Relaxed point defects in AcSBr (P21/c)

Each is one defect in a periodic cell, named by the atoms that it adds and removes. Nearby atoms may have rearranged, and its site needn't be the most stable one. Unless it was free, the lattice is the bulk crystal's, which may come from another functional.

One S vacancy (Ac16Br16S15, charge +2), relaxed in r2SCAN+rVV10:
47
Lattice="6.2286 -7.3824 7.2052 6.2286 7.3824 7.2052 -8.5144 -7.3824 6.9586" pbc="T T T"
S 2.801 -1.818 3.561
Ac 1.44 -3.921 5.114
Br -1.592 -2.989 5.142
Br -0.187 0.618 5.497
Ac 4.159 -0.265 5.653
S -4.492 -5.505 7.048
S 2.225 -1.926 7.114
S 2.857 -5.451 7.212
S 2.843 1.85 7.226
Ac -6.435 -7.164 8.54
Ac 0.908 -7.197 8.595
Br -2.111 -8.112 8.694
Ac 0.88 0.181 8.683
Br 5.255 -0.71 8.797
Br 5.253 -8.038 8.866
Br -0.603 -4.387 8.911
Ac -3.539 -3.624 8.923
Br 6.626 3.105 9.09
Ac 3.624 -3.481 9.222
Ac 3.582 3.91 9.172
Br 6.704 -4.314 9.258
S 1.632 -9.183 10.624
S -5.067 -5.504 10.622
S 2.24 -5.606 10.734
S 1.686 -1.799 10.652
S 2.28 1.803 10.741
Br -2.816 -2.829 11.975
Ac 0.302 -3.859 12.149
Ac 0.331 -11.284 12.195
Br -2.714 -10.431 12.223
Ac 7.604 -4.113 12.425
Br 4.685 -3 12.361
Br -1.373 -6.599 12.5
Br -1.181 0.687 12.571
Ac 2.996 -7.612 12.736
Ac 3.059 -0.237 12.728
Br 6.057 0.707 12.686
Ac 10.603 -0.023 13.044
S 8.555 -1.87 14.068
S 1.676 -5.449 14.23
S 1.097 -1.912 14.197
S 1.016 -9.295 14.38
Ac -0.369 -6.983 15.516
Br 4.086 -8.119 15.86
Br 5.481 -4.424 16.227
Ac 2.46 -3.51 16.283
S 1.051 -5.81 17.788

One S vacancy (Ac16Br16S15), loosely relaxed in r2SCAN+rVV10:
47
Lattice="6.2286 -7.3824 7.2052 6.2286 7.3824 7.2052 -8.5144 -7.3824 6.9586" pbc="T T T"
Br -0.944 -0.737 1.548
S 2.797 -1.793 3.549
Ac 1.48 -3.92 5.104
Br -1.519 -2.939 5.097
Ac 4.178 -0.219 5.645
S -4.495 -5.471 7.078
S 2.224 -1.902 7.092
S 2.885 -5.498 7.181
S 2.842 1.925 7.159
Ac -6.46 -7.158 8.505
Br -2.082 -8.153 8.632
Ac 0.915 -7.153 8.628
Ac 0.91 0.229 8.626
Br -2.098 -0.744 8.654
Br 5.249 -0.724 8.795
Br -0.793 -4.451 9.085
Br 6.651 -4.384 9.143
Ac -3.8 -3.436 9.108
Ac 3.61 -3.476 9.182
Br 6.617 2.929 9.179
Ac 3.613 3.924 9.16
S 1.65 -9.18 10.624
S -5.087 -5.599 10.601
S 1.64 -1.805 10.629
S 2.283 -5.586 10.744
S 2.296 1.801 10.722
Ac 0.335 -11.3 12.187
Br -2.684 -10.355 12.197
Ac 0.306 -3.929 12.188
Ac 7.755 -3.85 12.239
Br -2.719 -2.982 12.208
Br 4.724 -2.942 12.286
Br -1.326 -6.687 12.594
Br -1.308 0.712 12.56
Ac 3.017 -7.609 12.738
Br 6.021 -6.598 12.694
Ac 3.03 -0.223 12.721
Br 6.042 0.742 12.704
Ac 10.419 -0.244 12.802
S 1.055 -9.296 14.219
S 1.078 -1.908 14.168
S 8.456 -1.881 14.242
S 1.666 -5.515 14.298
Ac -0.239 -7.226 15.799
Br 5.453 -4.445 16.275
Ac 2.447 -3.486 16.266
S 1.129 -5.623 17.818

One S vacancy (Ac16Br16S15, charge -2), relaxed in r2SCAN+rVV10:
47
Lattice="6.2286 -7.3824 7.2052 6.2286 7.3824 7.2052 -8.5144 -7.3824 6.9586" pbc="T T T"
Br -0.973 -0.769 1.543
S 2.769 -1.787 3.542
Ac 1.468 -3.891 5.092
Br -1.564 -2.993 5.099
Ac 4.21 -0.205 5.605
S -4.501 -5.453 7.134
S 2.9 -5.482 7.14
S 2.253 -1.879 7.071
S 2.919 1.903 7.188
Ac -6.482 -7.145 8.507
Br -1.936 -0.818 8.512
Br -2.033 -8.186 8.595
Ac 0.962 -7.122 8.616
Ac 0.946 0.238 8.6
Br 5.319 -0.782 8.741
Ac 3.617 -3.472 9.149
Br -0.879 -4.531 9.179
Br 6.639 -4.406 9.159
Br 6.564 2.913 9.228
Ac 3.591 3.952 9.165
Ac -3.978 -3.222 9.289
S 1.62 -9.174 10.631
S -5.059 -5.646 10.58
S 1.666 -1.786 10.62
S 2.362 -5.603 10.739
S 2.327 1.801 10.726
Ac 0.361 -11.335 12.225
Br -2.636 -10.297 12.154
Ac 0.37 -3.946 12.161
Ac 7.743 -3.938 12.286
Br -2.598 -2.933 12.256
Br 4.725 -2.891 12.262
Br 6.014 -6.691 12.65
Br -1.316 -6.638 12.573
Ac 10.273 -0.375 12.635
Br 6.049 0.748 12.698
Ac 3.02 -7.663 12.758
Ac 3.006 -0.189 12.76
S 0.974 -9.266 14.181
S 1.061 -1.902 14.164
S 1.75 -5.494 14.287
S 8.357 -1.924 14.27
Ac -0.157 -7.182 15.84
Br 5.454 -4.471 16.286
Ac 2.451 -3.463 16.273
S 1.15 -5.508 17.849
Br 4.799 -6.593 19.815

One S vacancy (Ac16Br16S15, charge -1, atomic moments summing to 0.4 μB), relaxed in r2SCAN+rVV10:
47
Lattice="6.2286 -7.3824 7.2052 6.2286 7.3824 7.2052 -8.5144 -7.3824 6.9586" pbc="T T T"
Br -0.958 -0.749 1.526
S 2.784 -1.797 3.536
Ac 1.462 -3.898 5.094
Br -1.543 -2.956 5.066
Ac 4.197 -0.216 5.616
S -4.511 -5.454 7.096
S 2.24 -1.892 7.076
S 2.873 -5.485 7.161
S 2.887 1.92 7.158
Ac -6.472 -7.154 8.499
Br -1.979 -0.801 8.522
Br -2.073 -8.167 8.607
Ac 0.917 -7.133 8.618
Ac 0.937 0.243 8.599
Br 5.283 -0.756 8.764
Br -0.867 -4.498 9.144
Br 6.648 -4.391 9.124
Ac 3.604 3.942 9.145
Ac 3.611 -3.47 9.166
Ac -3.923 -3.308 9.215
Br 6.589 2.918 9.194
S 1.638 -9.173 10.614
S -5.079 -5.648 10.584
S 1.643 -1.791 10.615
S 2.31 -5.594 10.73
S 2.313 1.806 10.713
Ac 0.346 -11.316 12.192
Br -2.661 -10.331 12.165
Ac 0.328 -3.94 12.166
Ac 7.749 -3.889 12.237
Br -2.692 -2.964 12.25
Br 4.718 -2.909 12.263
Br -1.321 -6.661 12.58
Br 6.026 -6.644 12.646
Ac 3.021 -7.628 12.738
Ac 10.353 -0.284 12.707
Ac 3.007 -0.199 12.732
Br 6.029 0.752 12.699
S 1.007 -9.275 14.181
S 1.063 -1.906 14.154
S 8.416 -1.886 14.237
S 1.704 -5.506 14.289
Ac -0.19 -7.217 15.835
Br 5.449 -4.458 16.271
Ac 2.448 -3.471 16.253
S 1.131 -5.539 17.832
Br 4.871 -6.642 19.763

One S vacancy (Ac16Br16S15, charge +1, atomic moments summing to 0.2 μB), relaxed in r2SCAN+rVV10:
47
Lattice="6.2286 -7.3824 7.2052 6.2286 7.3824 7.2052 -8.5144 -7.3824 6.9586" pbc="T T T"
S 2.797 -1.802 3.554
Ac 1.464 -3.917 5.107
Br -1.544 -2.946 5.102
Ac 4.169 -0.248 5.657
S -4.487 -5.477 7.073
S 2.218 -1.915 7.106
S 2.885 -5.486 7.188
S 2.834 1.888 7.189
Ac -6.45 -7.164 8.516
Ac 0.908 -7.171 8.612
Br -2.094 -8.141 8.655
Br -2.131 -0.74 8.668
Ac 0.89 0.204 8.659
Br 5.265 -8.081 8.781
Br 5.253 -0.716 8.802
Br -0.748 -4.427 9.013
Ac -3.718 -3.509 9.042
Br 6.627 2.994 9.134
Br 6.687 -4.351 9.188
Ac 3.62 -3.479 9.199
Ac 3.602 3.914 9.165
S 1.642 -9.183 10.619
S -5.076 -5.575 10.614
S 1.661 -1.806 10.64
S 2.258 -5.592 10.733
S 2.289 1.8 10.731
Br -2.755 -2.938 12.128
Ac 0.329 -11.297 12.185
Br -2.698 -10.387 12.21
Ac 0.302 -3.899 12.17
Ac 7.699 -3.97 12.318
Br 4.719 -2.961 12.312
Br -1.344 -6.656 12.587
Br -1.269 0.7 12.572
Ac 3.007 -7.606 12.731
Br 6.031 -6.643 12.705
Ac 3.044 -0.228 12.724
Br 6.052 0.731 12.692
Ac 10.49 -0.161 12.893
S 1.086 -1.908 14.178
S 8.496 -1.88 14.178
S 1.039 -9.295 14.262
S 1.668 -5.485 14.269
Ac -0.287 -7.123 15.674
Br 5.462 -4.439 16.26
Ac 2.454 -3.49 16.272
S 1.1 -5.686 17.803
